Relaxed point defects in Zr5Ti7O24 (Pc)

Each is one defect in a periodic cell, named by the atoms that it adds and removes. Nearby atoms may have rearranged, and its site needn't be the most stable one. Unless it was free, the lattice is the bulk crystal's, which may come from another functional.

W in place of one Zr atom (O96Ti28WZr19, charge +2), loosely relaxed in r2SCAN:
144
Lattice="-10.7032 0 0.0163 -5.3497 0 -10.0206 0 -14.3918 0" pbc="T T T"
W -5.461 -13.255 -10.015
Zr -10.675 -13.242 -9.993
Ti -13.412 -1.218 -9.993
O -12.423 -7.355 -9.82
O -7.056 -7.365 -9.829
O -15.101 -7.04 -9.813
O -9.75 -7.023 -9.83
O -14.966 -12.011 -9.41
O -12.229 -2.453 -9.372
O -6.899 -2.437 -9.385
O -9.527 -11.759 -9.34
O -6.052 -9.571 -9.238
O -11.398 -9.528 -9.233
O -14.059 -4.841 -9.21
O -8.703 -4.843 -9.226
O -6.853 -12.083 -9.065
O -12.203 -12.029 -8.99
O -14.865 -2.304 -8.993
O -9.491 -2.332 -8.961
O -13.973 -9.63 -8.757
O -8.642 -9.5 -8.732
O -11.281 -4.758 -8.724
O -5.936 -4.752 -8.738
O -8.519 -0.053 -8.465
O -5.775 -14.228 -8.441
O -13.803 -0.127 -8.377
O -11.167 -14.273 -8.271
Ti -12.748 -8.356 -8.158
Ti -10.055 -6.031 -8.154
Ti -4.71 -6.014 -8.166
Ti -7.36 -8.307 -8.149
Zr -10.329 -10.674 -7.774
Zr -4.965 -10.677 -7.761
Zr -12.99 -3.66 -7.807
Zr -7.67 -3.618 -7.825
Ti -12.795 -13.175 -7.552
Ti -7.502 -13.156 -7.565
Ti -10.107 -1.195 -7.472
Ti -4.709 -1.24 -7.487
O -11.069 -7.356 -7.324
O -5.71 -7.348 -7.315
O -13.746 -7.025 -7.318
O -8.389 -7.003 -7.32
O -13.99 -11.884 -6.923
O -8.624 -11.879 -6.892
O -11.336 -2.415 -6.821
O -5.97 -2.407 -6.844
O -12.126 -9.511 -6.718
O -6.747 -9.533 -6.737
O -9.458 -4.86 -6.707
O -4.103 -4.864 -6.718
O -6.005 -11.989 -6.518
O -14.075 -2.363 -6.518
O -8.714 -2.351 -6.493
O -11.372 -11.946 -6.443
O -9.513 -9.566 -6.209
O -4.161 -9.581 -6.232
O -12.212 -4.788 -6.232
O -6.868 -4.772 -6.245
O -7.03 -14.111 -6.008
O -12.409 -14.045 -5.889
O -9.755 -0.105 -5.874
O -4.406 -0.119 -5.918
Ti -10.78 -8.328 -5.643
Ti -5.431 -8.336 -5.645
Ti -13.45 -6.051 -5.645
Ti -8.099 -6.018 -5.644
Zr -13.166 -10.786 -5.329
Zr -7.828 -10.749 -5.31
Zr -10.53 -3.675 -5.279
Zr -5.186 -3.683 -5.269
Ti -5.431 -13.171 -5.08
Ti -10.783 -13.168 -5.031
Zr -13.351 -1.149 -4.982
Zr -7.985 -1.129 -4.975
O -12.428 -7.365 -4.804
O -7.077 -7.37 -4.823
O -4.385 -7.055 -4.817
O -9.743 -7.034 -4.801
O -4.195 -11.954 -4.407
O -9.551 -11.927 -4.397
O -12.177 -2.608 -4.324
O -6.836 -2.617 -4.327
O -6.034 -9.554 -4.227
O -11.369 -9.543 -4.217
O -8.718 -4.853 -4.205
O -3.371 -4.871 -4.222
O -6.8 -12.067 -3.997
O -4.132 -2.385 -3.951
O -12.14 -12.033 -3.906
O -9.502 -2.365 -3.938
O -8.615 -9.623 -3.713
O -3.249 -9.646 -3.744
O -11.3 -4.858 -3.71
O -5.953 -4.871 -3.715
O -5.872 -14.365 -3.5
O -11.203 -14.337 -3.428
O -8.529 -0.094 -3.256
O -3.166 -0.105 -3.281
Ti -7.378 -8.351 -3.152
Ti -2.02 -8.389 -3.158
Ti -10.044 -6.064 -3.129
Ti -4.682 -6.073 -3.141
Zr -10.306 -10.76 -2.834
Zr -4.966 -10.773 -2.843
Zr -2.297 -3.696 -2.79
Zr -7.646 -3.681 -2.746
Ti -10.125 -1.232 -2.575
Ti -4.808 -1.227 -2.561
Ti -7.41 -13.191 -2.501
Ti -2.094 -13.202 -2.515
O -11.053 -7.402 -2.296
O -5.718 -7.388 -2.316
O -3.021 -7.057 -2.304
O -8.382 -7.036 -2.295
O -8.603 -11.928 -1.882
O -5.962 -2.502 -1.861
O -3.268 -11.958 -1.828
O -11.309 -2.445 -1.838
O -1.41 -9.58 -1.725
O -6.774 -9.531 -1.711
O -4.09 -4.893 -1.706
O -9.434 -4.845 -1.698
O -11.3 -12.135 -1.461
O -6.02 -12.034 -1.517
O -3.347 -2.443 -1.441
O -8.713 -2.314 -1.439
O -4.191 -9.605 -1.253
O -9.537 -9.646 -1.214
O -6.846 -4.804 -1.186
O -1.492 -4.803 -1.212
O -7.109 -14.265 -0.876
O -4.386 -0.313 -0.943
O -1.73 -14.216 -0.821
O -9.809 -0.091 -0.837
Ti -10.762 -8.374 -0.632
Ti -5.419 -8.347 -0.638
Ti -2.743 -6.052 -0.637
Ti -8.108 -6.048 -0.619
Zr -7.803 -10.729 -0.346
Zr -2.553 -10.664 -0.266
Zr -10.518 -3.617 -0.301
Zr -5.138 -3.64 -0.313
Ti -2.798 -1.247 -0.029

W in place of one Zr atom (O96Ti28WZr19, atomic moments summing to 1.9 μB), loosely relaxed in r2SCAN:
144
Lattice="-10.7032 0 0.0163 -5.3497 0 -10.0206 0 -14.3918 0" pbc="T T T"
Zr -10.679 -13.246 -9.999
O -12.426 -7.359 -9.831
O -7.065 -7.351 -9.837
O -15.105 -7.041 -9.829
O -9.76 -7.03 -9.833
O -14.923 -11.907 -9.439
O -12.227 -2.466 -9.379
O -6.882 -2.439 -9.376
O -9.5 -11.785 -9.349
O -11.383 -9.526 -9.226
O -6.041 -9.538 -9.246
O -14.049 -4.863 -9.208
O -8.7 -4.849 -9.221
O -12.174 -12.024 -8.971
O -6.804 -12.009 -8.985
O -14.836 -2.363 -8.953
O -9.48 -2.345 -8.947
O -13.973 -9.609 -8.761
O -8.629 -9.52 -8.754
O -11.282 -4.764 -8.729
O -5.934 -4.758 -8.746
O -8.509 -0.075 -8.44
O -11.154 -14.276 -8.272
O -5.757 -14.232 -8.324
O -13.785 -0.156 -8.345
Ti -12.742 -8.359 -8.17
Ti -7.362 -8.319 -8.161
Ti -10.057 -6.027 -8.157
Ti -4.712 -6.025 -8.178
Zr -4.976 -10.766 -7.842
Zr -10.32 -10.694 -7.785
Zr -13.01 -3.626 -7.825
Zr -7.663 -3.612 -7.82
Ti -12.784 -13.188 -7.55
Ti -7.467 -13.174 -7.566
Ti -10.102 -1.201 -7.473
Ti -4.745 -1.22 -7.522
O -11.069 -7.354 -7.326
O -5.713 -7.354 -7.33
O -13.747 -7.034 -7.33
O -8.391 -7.009 -7.327
O -13.991 -11.914 -6.921
O -8.62 -11.888 -6.899
O -11.35 -2.403 -6.818
O -6.002 -2.423 -6.831
O -12.136 -9.513 -6.721
O -6.78 -9.517 -6.73
O -9.471 -4.865 -6.702
O -4.129 -4.896 -6.711
O -11.371 -11.956 -6.452
O -6.013 -11.972 -6.47
O -14.105 -2.42 -6.466
O -8.737 -2.371 -6.473
O -4.187 -9.614 -6.265
O -6.875 -4.779 -6.252
O -9.524 -9.577 -6.223
O -12.227 -4.776 -6.241
O -7.055 -14.097 -5.959
O -12.41 -14.054 -5.882
O -9.768 -0.12 -5.865
O -4.417 -0.143 -5.869
Ti -5.424 -8.366 -5.67
Ti -10.785 -8.336 -5.654
Ti -13.455 -6.041 -5.662
Ti -8.098 -6.032 -5.651
Zr -13.185 -10.785 -5.349
Zr -7.82 -10.769 -5.325
Zr -10.523 -3.654 -5.269
Zr -5.182 -3.66 -5.302
Ti -5.43 -13.186 -5.074
Ti -10.79 -13.176 -5.026
Zr -13.371 -1.16 -4.992
Zr -8.006 -1.14 -4.959
O -12.43 -7.362 -4.821
O -7.079 -7.369 -4.827
O -4.389 -7.07 -4.829
O -9.745 -7.044 -4.812
O -4.191 -11.96 -4.402
O -9.551 -11.932 -4.41
O -12.174 -2.603 -4.318
O -6.829 -2.608 -4.323
O -6.023 -9.553 -4.228
O -11.371 -9.534 -4.22
O -8.71 -4.864 -4.206
O -3.354 -4.888 -4.217
O -6.79 -12.057 -3.969
O -12.149 -12.015 -3.94
O -9.492 -2.373 -3.909
O -4.124 -2.412 -3.926
O -3.256 -9.64 -3.764
O -8.605 -9.63 -3.733
O -11.293 -4.857 -3.719
O -5.944 -4.865 -3.733
O -5.867 -14.359 -3.467
O -11.195 -14.302 -3.41
O -3.156 -0.132 -3.268
Ti -7.374 -8.364 -3.159
Ti -2.029 -8.378 -3.178
Ti -4.689 -6.073 -3.164
O -8.529 -0.098 -3.244
Ti -10.041 -6.067 -3.141
Zr -10.324 -10.774 -2.841
Zr -4.969 -10.784 -2.845
Zr -7.653 -3.678 -2.757
Zr -2.298 -3.691 -2.786
Ti -4.792 -1.23 -2.557
Ti -7.411 -13.194 -2.494
Ti -2.068 -13.19 -2.525
Ti -10.13 -1.193 -2.506
O -11.064 -7.39 -2.316
O -5.716 -7.392 -2.324
O -3.028 -7.059 -2.312
O -8.385 -7.044 -2.305
O -8.62 -11.937 -1.9
O -5.965 -2.501 -1.863
O -3.29 -11.954 -1.846
O -11.322 -2.465 -1.839
O -6.793 -9.533 -1.706
O -1.435 -9.548 -1.729
O -9.447 -4.867 -1.697
O -4.108 -4.9 -1.707
O -11.337 -12.07 -1.504
O -6.037 -12.022 -1.498
O -3.355 -2.457 -1.426
O -8.711 -2.377 -1.425
O -4.196 -9.615 -1.258
O -9.549 -9.628 -1.241
O -6.852 -4.81 -1.199
O -1.501 -4.808 -1.215
O -7.102 -14.254 -0.868
O -4.385 -0.323 -0.928
O -1.75 -14.213 -0.827
O -9.776 -0.25 -0.758
Ti -10.772 -8.37 -0.651
Ti -5.427 -8.359 -0.649
Ti -8.111 -6.053 -0.629
Ti -2.761 -6.05 -0.644
Zr -7.85 -10.769 -0.327
Zr -2.524 -10.698 -0.289
Zr -10.512 -3.61 -0.307
Zr -5.152 -3.63 -0.31
W -0.133 -13.261 -0.009
Ti -8.1 -1.201 0.013
Ti -2.781 -1.241 -0.029

W in place of one Zr atom (O96Ti28WZr19, charge +1, atomic moments summing to 1 μB), loosely relaxed in r2SCAN:
144
Lattice="-10.7032 0 0.0163 -5.3497 0 -10.0206 0 -14.3918 0" pbc="T T T"
Zr -10.668 -13.242 -9.994
Ti -13.433 -1.199 -10.003
O -12.423 -7.355 -9.824
O -7.06 -7.354 -9.83
O -15.102 -7.036 -9.818
O -9.755 -7.025 -9.83
O -14.92 -11.925 -9.442
O -12.231 -2.456 -9.376
O -6.896 -2.45 -9.386
O -9.509 -11.766 -9.34
O -11.391 -9.526 -9.227
O -6.047 -9.547 -9.243
O -14.055 -4.848 -9.208
O -8.702 -4.845 -9.223
O -12.181 -12.026 -8.981
O -6.82 -12.033 -9.007
O -14.853 -2.325 -8.975
O -9.488 -2.335 -8.956
O -13.972 -9.609 -8.756
O -8.635 -9.504 -8.737
O -11.281 -4.759 -8.725
O -5.934 -4.756 -8.738
O -8.522 -0.054 -8.459
O -5.799 -14.278 -8.442
O -13.802 -0.129 -8.365
O -11.164 -14.275 -8.274
Ti -12.743 -8.353 -8.162
Ti -7.356 -8.307 -8.151
Ti -10.056 -6.027 -8.155
Ti -4.708 -6.018 -8.169
Zr -10.325 -10.678 -7.775
Zr -4.969 -10.728 -7.812
Zr -13 -3.637 -7.816
Zr -7.669 -3.615 -7.823
Ti -12.787 -13.179 -7.553
Ti -7.489 -13.154 -7.568
Ti -10.1 -1.194 -7.476
Ti -4.742 -1.215 -7.506
O -11.067 -7.354 -7.322
O -5.71 -7.35 -7.32
O -13.744 -7.025 -7.32
O -8.389 -7.002 -7.322
O -13.987 -11.897 -6.923
O -8.624 -11.882 -6.889
O -11.339 -2.406 -6.819
O -5.983 -2.413 -6.839
O -12.129 -9.51 -6.717
O -6.761 -9.527 -6.734
O -9.462 -4.86 -6.703
O -4.111 -4.873 -6.714
O -6.003 -11.99 -6.5
O -14.09 -2.375 -6.506
O -8.722 -2.356 -6.484
O -11.371 -11.948 -6.445
O -9.518 -9.569 -6.211
O -4.176 -9.601 -6.248
O -12.219 -4.777 -6.235
O -6.87 -4.774 -6.247
O -7.036 -14.113 -5.998
O -12.408 -14.05 -5.888
O -9.76 -0.107 -5.87
O -4.413 -0.123 -5.911
Ti -5.425 -8.353 -5.656
Ti -13.45 -6.043 -5.651
Ti -10.783 -8.329 -5.644
Ti -8.097 -6.023 -5.645
Zr -13.177 -10.785 -5.336
Zr -7.826 -10.752 -5.312
Zr -10.524 -3.659 -5.272
Zr -5.186 -3.675 -5.283
Ti -5.433 -13.176 -5.074
Ti -10.786 -13.17 -5.027
Zr -13.36 -1.156 -4.993
Zr -7.995 -1.129 -4.965
O -12.428 -7.362 -4.809
O -7.079 -7.372 -4.825
O -4.386 -7.06 -4.822
O -9.743 -7.038 -4.804
O -4.198 -11.955 -4.402
O -9.556 -11.924 -4.399
O -12.177 -2.604 -4.32
O -6.836 -2.613 -4.327
O -6.031 -9.556 -4.226
O -11.371 -9.539 -4.216
O -8.715 -4.855 -4.205
O -3.365 -4.875 -4.219
O -6.802 -12.068 -3.99
O -12.149 -12.03 -3.915
O -9.498 -2.361 -3.918
O -4.132 -2.391 -3.948
O -3.253 -9.64 -3.751
O -8.613 -9.625 -3.719
O -11.296 -4.854 -3.714
O -5.949 -4.868 -3.724
O -5.872 -14.366 -3.491
O -11.198 -14.321 -3.42
O -8.53 -0.09 -3.252
O -3.164 -0.107 -3.287
Ti -7.376 -8.357 -3.152
Ti -2.025 -8.383 -3.164
Ti -4.686 -6.073 -3.151
Ti -10.043 -6.062 -3.133
Zr -10.317 -10.764 -2.829
Zr -4.966 -10.772 -2.839
Zr -2.298 -3.695 -2.786
Zr -7.651 -3.678 -2.749
Ti -4.8 -1.229 -2.559
Ti -7.409 -13.194 -2.496
Ti -2.089 -13.2 -2.511
Ti -10.133 -1.205 -2.529
O -11.059 -7.393 -2.304
O -5.716 -7.39 -2.319
O -3.024 -7.055 -2.307
O -8.382 -7.038 -2.299
O -8.608 -11.931 -1.895
O -5.96 -2.5 -1.863
O -3.276 -11.957 -1.829
O -11.311 -2.453 -1.838
O -1.421 -9.56 -1.724
O -6.779 -9.534 -1.709
O -9.441 -4.856 -1.696
O -4.098 -4.894 -1.705
O -11.328 -12.094 -1.464
O -6.02 -12.032 -1.513
O -3.348 -2.444 -1.442
O -8.705 -2.349 -1.431
O -4.191 -9.608 -1.251
O -9.54 -9.63 -1.227
O -6.848 -4.805 -1.191
O -1.495 -4.804 -1.212
O -7.088 -14.265 -0.874
O -4.375 -0.312 -0.942
O -1.725 -14.238 -0.847
O -9.747 -0.176 -0.802
Ti -10.765 -8.367 -0.641
Ti -5.423 -8.352 -0.642
Ti -8.108 -6.048 -0.623
Ti -2.751 -6.048 -0.639
Zr -7.829 -10.75 -0.328
Zr -2.532 -10.676 -0.264
Zr -10.511 -3.611 -0.297
Zr -5.145 -3.632 -0.308
W -0.101 -13.249 -0.007
Ti -2.78 -1.238 -0.033

W in place of one Zr atom (O96Ti28WZr19, charge -2), loosely relaxed in r2SCAN:
144
Lattice="-10.7032 0 0.0163 -5.3497 0 -10.0206 0 -14.3918 0" pbc="T T T"
Ti -8.22 -1.34 -9.993
O -12.433 -7.348 -9.835
O -7.066 -7.333 -9.828
O -15.112 -7.03 -9.837
O -9.766 -7.044 -9.838
O -14.932 -11.924 -9.487
O -9.505 -11.782 -9.359
O -12.244 -2.46 -9.367
O -6.909 -2.528 -9.363
O -11.367 -9.508 -9.216
O -6.02 -9.541 -9.247
O -14.047 -4.852 -9.199
O -8.687 -4.886 -9.203
O -6.829 -12.074 -9.083
O -12.175 -12.018 -9.013
O -14.847 -2.358 -8.923
O -9.522 -2.424 -8.88
O -13.968 -9.607 -8.782
O -8.613 -9.521 -8.769
O -11.29 -4.771 -8.739
O -5.934 -4.778 -8.738
O -5.771 -14.234 -8.36
O -11.167 -14.274 -8.307
O -13.795 -0.166 -8.344
O -8.532 -0.149 -8.344
Ti -12.734 -8.352 -8.177
Ti -7.355 -8.324 -8.168
Ti -10.059 -6.005 -8.173
Ti -4.705 -6.03 -8.184
Zr -4.931 -10.807 -7.914
Zr -10.302 -10.69 -7.808
Zr -13.037 -3.583 -7.79
Zr -7.684 -3.631 -7.797
Ti -12.79 -13.185 -7.595
Ti -7.426 -13.226 -7.593
Ti -10.123 -1.177 -7.459
Ti -4.756 -1.158 -7.529
O -11.07 -7.35 -7.343
O -5.699 -7.355 -7.333
O -13.741 -7.033 -7.335
O -8.383 -7.021 -7.318
O -8.577 -11.894 -6.954
O -13.973 -11.91 -6.94
O -6.006 -2.4 -6.851
O -11.372 -2.404 -6.81
O -12.138 -9.502 -6.724
O -6.789 -9.5 -6.716
O -9.476 -4.876 -6.696
O -4.127 -4.878 -6.71
O -11.358 -11.952 -6.51
O -5.995 -11.981 -6.516
O -14.113 -2.387 -6.424
O -8.771 -2.406 -6.426
O -4.181 -9.628 -6.297
O -9.527 -9.577 -6.241
O -12.232 -4.769 -6.243
O -6.869 -4.775 -6.243
O -7.058 -14.099 -5.942
O -12.428 -14.05 -5.945
O -9.791 -0.135 -5.867
O -4.417 -0.132 -5.866
Ti -5.395 -8.392 -5.679
Ti -10.778 -8.311 -5.68
Ti -13.455 -6.028 -5.667
Ti -8.089 -6.042 -5.649
Zr -7.799 -10.787 -5.377
Zr -13.151 -10.807 -5.348
Zr -10.511 -3.613 -5.266
Zr -5.173 -3.608 -5.327
Ti -5.432 -13.17 -5.084
Ti -10.836 -13.144 -5.047
Zr -8.065 -1.13 -4.949
Zr -2.643 -1.089 -4.919
O -7.057 -7.355 -4.823
O -12.415 -7.335 -4.838
O -4.378 -7.073 -4.835
O -9.732 -7.04 -4.821
O -9.503 -11.929 -4.475
O -4.165 -11.967 -4.433
O -12.183 -2.608 -4.319
O -6.835 -2.573 -4.341
O -11.358 -9.493 -4.236
O -5.966 -9.541 -4.206
O -8.691 -4.861 -4.2
O -3.332 -4.895 -4.202
O -12.1 -12.007 -3.999
O -6.763 -12.042 -4
O -9.495 -2.372 -3.876
O -4.124 -2.42 -3.918
O -8.555 -9.617 -3.787
O -3.226 -9.64 -3.782
O -11.279 -4.841 -3.719
O -5.929 -4.832 -3.746
O -11.272 -14.351 -3.528
O -5.868 -14.326 -3.457
Ti -7.343 -8.353 -3.157
Ti -2.027 -8.347 -3.19
Ti -4.698 -6.053 -3.182
O -3.154 -0.19 -3.173
O -8.564 -0.065 -3.23
Ti -10.026 -6.045 -3.144
Zr -10.25 -10.727 -2.954
Zr -4.901 -10.818 -2.862
Zr -2.298 -3.68 -2.789
Zr -7.662 -3.631 -2.763
Ti -4.744 -1.185 -2.57
Ti -7.391 -13.185 -2.521
Ti -10.15 -1.124 -2.428
Ti -1.773 -13.247 -2.319
O -11.058 -7.363 -2.335
O -5.71 -7.382 -2.328
O -3.031 -7.05 -2.323
O -8.372 -7.033 -2.312
O -8.593 -11.911 -1.956
O -5.991 -2.489 -1.879
O -3.227 -11.968 -1.825
O -11.339 -2.44 -1.82
O -6.821 -9.509 -1.686
O -1.493 -9.442 -1.699
O -9.465 -4.859 -1.685
O -4.14 -4.927 -1.69
O -11.224 -11.843 -1.559
O -6.019 -12.02 -1.534
O -3.408 -2.524 -1.399
O -8.728 -2.367 -1.397
O -9.548 -9.58 -1.29
O -4.214 -9.62 -1.275
O -6.874 -4.796 -1.213
O -1.516 -4.806 -1.219
O -7.119 -14.228 -0.876
O -4.452 -0.395 -0.86
Ti -10.785 -8.37 -0.67
Ti -5.44 -8.361 -0.658
O -9.758 -0.229 -0.71
O -1.835 -0.018 -0.659
Ti -2.772 -6.052 -0.646
Ti -8.128 -6.04 -0.63
Zr -7.894 -10.782 -0.343
Zr -2.529 -10.706 -0.344
Zr -10.535 -3.594 -0.285
Zr -5.197 -3.615 -0.343
W -0.28 -13.27 -0.221
Zr -5.326 -13.226 -0.009
Ti -8.094 -1.185 0.006

W in place of one Zr atom (O96Ti28WZr19, charge -1, atomic moments summing to 2.8 μB), loosely relaxed in r2SCAN:
144
Lattice="-10.7032 0 0.0163 -5.3497 0 -10.0206 0 -14.3918 0" pbc="T T T"
W -5.484 -13.258 -10.018
Zr -10.68 -13.244 -9.993
O -12.425 -7.376 -9.851
O -7.061 -7.368 -9.858
O -9.76 -7.01 -9.857
O -15.106 -7.028 -9.845
O -14.933 -11.904 -9.435
O -12.23 -2.463 -9.375
O -6.884 -2.439 -9.37
O -9.507 -11.78 -9.342
O -6.054 -9.548 -9.252
O -11.397 -9.544 -9.232
O -14.055 -4.853 -9.21
O -8.708 -4.836 -9.227
O -12.189 -12.036 -8.979
O -6.815 -12.012 -8.992
O -14.837 -2.363 -8.947
O -9.488 -2.339 -8.949
O -13.982 -9.609 -8.756
O -8.642 -9.511 -8.747
O -11.287 -4.759 -8.726
O -5.936 -4.757 -8.74
O -8.506 -0.075 -8.435
O -11.153 -14.277 -8.268
O -5.757 -14.238 -8.315
O -13.786 -0.154 -8.345
Ti -12.737 -8.352 -8.166
Ti -7.355 -8.307 -8.157
Ti -10.054 -6.03 -8.153
Ti -4.703 -6.026 -8.174
Zr -10.321 -10.683 -7.777
Zr -4.977 -10.749 -7.834
Zr -13.008 -3.627 -7.823
Zr -7.663 -3.622 -7.814
Ti -7.463 -13.174 -7.563
Ti -12.787 -13.188 -7.547
Ti -10.1 -1.202 -7.47
Ti -4.741 -1.226 -7.514
O -8.394 -6.986 -7.352
O -11.072 -7.376 -7.348
O -5.712 -7.365 -7.346
O -13.749 -7.015 -7.345
O -13.99 -11.915 -6.917
O -8.615 -11.889 -6.896
O -11.343 -2.404 -6.813
O -5.996 -2.423 -6.825
O -12.129 -9.527 -6.726
O -6.771 -9.53 -6.741
O -9.462 -4.85 -6.708
O -4.121 -4.883 -6.714
O -11.365 -11.966 -6.459
O -6.006 -11.981 -6.476
O -14.094 -2.41 -6.464
O -8.727 -2.362 -6.475
O -4.181 -9.614 -6.258
O -9.519 -9.578 -6.218
O -12.222 -4.775 -6.239
O -6.87 -4.773 -6.246
O -7.057 -14.097 -5.953
O -12.41 -14.062 -5.883
O -9.768 -0.119 -5.862
O -4.416 -0.142 -5.864
Ti -5.431 -8.36 -5.663
Ti -13.458 -6.04 -5.658
Ti -10.793 -8.335 -5.648
Ti -8.106 -6.032 -5.647
Zr -13.188 -10.777 -5.343
Zr -7.822 -10.761 -5.322
Zr -10.523 -3.662 -5.26
Zr -5.181 -3.669 -5.292
Ti -5.432 -13.186 -5.069
Ti -10.793 -13.175 -5.025
Zr -13.368 -1.16 -4.98
Zr -8.008 -1.14 -4.952
O -7.076 -7.39 -4.854
O -12.429 -7.377 -4.835
O -4.383 -7.055 -4.845
O -9.742 -7.029 -4.836
O -4.198 -11.96 -4.396
O -9.557 -11.935 -4.406
O -12.176 -2.607 -4.314
O -6.831 -2.607 -4.317
O -6.029 -9.567 -4.235
O -11.381 -9.549 -4.227
O -8.721 -4.851 -4.208
O -3.363 -4.876 -4.222
O -6.799 -12.063 -3.974
O -12.163 -12.029 -3.949
O -9.495 -2.367 -3.908
O -4.13 -2.404 -3.926
O -3.261 -9.642 -3.758
O -8.609 -9.633 -3.732
O -11.299 -4.858 -3.715
O -5.95 -4.866 -3.729
O -5.864 -14.359 -3.461
O -11.198 -14.313 -3.415
O -3.153 -0.127 -3.26
Ti -7.369 -8.361 -3.16
Ti -2.023 -8.377 -3.172
Ti -4.686 -6.079 -3.159
O -8.526 -0.095 -3.238
Ti -10.034 -6.073 -3.138
Zr -10.32 -10.766 -2.835
Zr -4.969 -10.773 -2.84
Zr -7.653 -3.687 -2.753
Zr -2.296 -3.7 -2.779
Ti -7.407 -13.188 -2.49
Ti -2.063 -13.182 -2.519
Ti -10.127 -1.187 -2.496
Ti -4.791 -1.231 -2.55
O -11.066 -7.415 -2.337
O -5.719 -7.409 -2.345
O -8.385 -7.027 -2.326
O -3.028 -7.047 -2.328
O -8.609 -11.933 -1.895
O -5.963 -2.498 -1.858
O -3.277 -11.953 -1.836
O -11.318 -2.466 -1.836
O -1.427 -9.568 -1.734
O -6.784 -9.547 -1.715
O -9.444 -4.86 -1.698
O -4.101 -4.89 -1.714
O -11.311 -12.099 -1.53
O -6.022 -12.033 -1.506
O -3.35 -2.451 -1.429
O -8.705 -2.378 -1.423
O -4.192 -9.615 -1.254
O -9.545 -9.63 -1.237
O -6.848 -4.807 -1.196
O -1.495 -4.805 -1.209
O -7.099 -14.256 -0.865
O -4.384 -0.32 -0.922
O -1.746 -14.218 -0.821
O -9.773 -0.256 -0.756
Ti -10.779 -8.366 -0.649
Ti -5.437 -8.357 -0.644
Ti -8.118 -6.053 -0.626
Ti -2.77 -6.051 -0.638
Zr -7.85 -10.753 -0.319
Zr -2.532 -10.677 -0.274
Zr -10.513 -3.617 -0.302
Zr -5.154 -3.637 -0.304
Ti -8.105 -1.199 0.012
Ti -2.782 -1.244 -0.025
